Relaxed crystal structures

Sr2BeO3 (Cmce), relaxed in r2SCAN+rVV10:
{"group": "Cmce", "cell": {"a": 5.247, "b": 10.425, "c": 11.49}, "sites": [["Sr", "8f", 0, 0.6462, 0.4233], ["Sr", "8f", 0, 0.9421, 0.3509], ["Be", "8f", 0, 0.2546, 0.3309], ["O", "8f", 0, 0.4173, 0.3664], ["O", "8f", 0, 0.1579, 0.4485], ["O", "8e", 0.25, 0.2288, 0.25]]}

Sr3HfO5 (P4/mbm), relaxed in r2SCAN+rVV10:
{"group": "P4/mbm", "cell": {"a": 5.562, "c": 9.119}, "sites": [["Sr", "2a", 0, 0, 0], ["Sr", "4f", 0, 0.5, 0.2767], ["Hf", "2b", 0, 0, 0.5], ["O", "2d", 0, 0.5, 0], ["O", "4e", 0, 0, 0.2674], ["O", "4h", 0.187, 0.687, 0.5]]}

Sr5Y2O8 (Cmcm), relaxed in r2SCAN+rVV10:
{"group": "Cmcm", "cell": {"a": 3.464, "b": 11.764, "c": 23.428}, "sites": [["Sr", "8f", 0, 0.1381, 0.0332], ["Sr", "8f", 0, 0.4116, 0.1021], ["Sr", "4c", 0, 0.9334, 0.25], ["Y", "8f", 0, 0.678, 0.1693], ["O", "4b", 0, 0.5, 0], ["O", "8f", 0, 0.7705, 0.0704], ["O", "8f", 0, 0.0608, 0.1335], ["O", "8f", 0, 0.3, 0.1867], ["O", "4c", 0, 0.5823, 0.25]]}

Sr2CaO3 (C2/m), relaxed in r2SCAN+rVV10:
{"group": "C2/m", "cell": {"a": 6.153, "b": 10.656, "c": 6.156, "beta": 109.47}, "sites": [["Ca", "4g", 0, 0.1666, 0], ["Sr", "2b", 0, 0.5, 0], ["Sr", "2c", 0, 0, 0.5], ["Sr", "4h", 0, 0.6674, 0.5], ["O", "4i", 0.2369, 0, 0.2406], ["O", "8j", 0.2516, 0.3284, 0.2398]]}

Sr3BeO4 (Pbcm), relaxed in r2SCAN+rVV10:
{"group": "Pbcm", "cell": {"a": 7.787, "b": 11.457, "c": 5.192}, "sites": [["Sr", "4d", 0.1566, 0.5774, 0.25], ["Sr", "4d", 0.2313, 0.1475, 0.25], ["Sr", "4d", 0.5548, 0.3627, 0.25], ["Be", "4d", -0.0019, 0.3313, 0.25], ["O", "4d", 0.2337, 0.3683, 0.25], ["O", "4d", 0.8727, 0.4457, 0.25], ["O", "4d", 0.5431, 0.144, 0.25], ["O", "4c", 0.9752, 0.25, 0]]}

Sr3BeO4 (Pnma), relaxed in r2SCAN+rVV10:
{"group": "Pnma", "cell": {"a": 11.515, "b": 5.187, "c": 15.707}, "sites": [["Sr", "4c", 0.0605, 0.25, 0.1645], ["Sr", "4c", 0.0692, 0.25, 0.6775], ["Sr", "4c", 0.143, 0.25, 0.8857], ["Sr", "4c", 0.1625, 0.25, 0.359], ["Sr", "4c", 0.3213, 0.25, 0.5511], ["Sr", "4c", 0.3925, 0.25, 0.0172], ["Be", "4c", 0.3187, 0.25, 0.2128], ["Be", "4c", 0.3291, 0.25, 0.7495], ["O", "4c", 0.1101, 0.25, 0.518], ["O", "4c", 0.1797, 0.25, 0.0359], ["O", "4c", 0.3585, 0.25, 0.8562], ["O", "4c", 0.369, 0.25, 0.4026], ["O", "4c", 0.4461, 0.25, 0.1785], ["O", "4c", 0.4496, 0.25, 0.6873], ["O", "8d", 0.2498, 0.5005, 0.7281]]}

Sr3ZrO5 (P4/mbm), relaxed in r2SCAN+rVV10:
{"group": "P4/mbm", "cell": {"a": 5.578, "c": 9.155}, "sites": [["Sr", "2a", 0, 0, 0], ["Sr", "4f", 0, 0.5, 0.2756], ["Zr", "2b", 0, 0, 0.5], ["O", "2d", 0, 0.5, 0], ["O", "4e", 0, 0, 0.2661], ["O", "4h", 0.183, 0.683, 0.5]]}

Sr2CaO3 (P-3m1), relaxed in r2SCAN+rVV10:
{"group": "P-3m1", "cell": {"a": 3.548, "c": 17.433}, "sites": [["Sr", "1a", 0, 0, 0], ["O", "2d", "1/3", "2/3", 0.0865], ["Ca", "2d", "1/3", "2/3", 0.8365], ["O", "2c", 0, 0, 0.2404], ["Sr", "2d", "1/3", "2/3", 0.3269], ["O", "2d", "1/3", "2/3", 0.5865], ["Sr", "1b", 0, 0, 0.5]]}

Sr2CaO3 (Fddd), relaxed in r2SCAN+rVV10:
{"group": "Fddd", "origin": 2, "cell": {"a": 7.108, "b": 10.048, "c": 21.311}, "sites": [["Ca", "16g", 0.125, 0.125, 0.7081], ["Sr", "16g", 0.125, 0.125, 0.0411], ["Sr", "16g", 0.125, 0.125, 0.874], ["O", "16e", 0.8637, 0.125, 0.125], ["O", "32h", 0.6304, 0.3692, 0.0391]]}
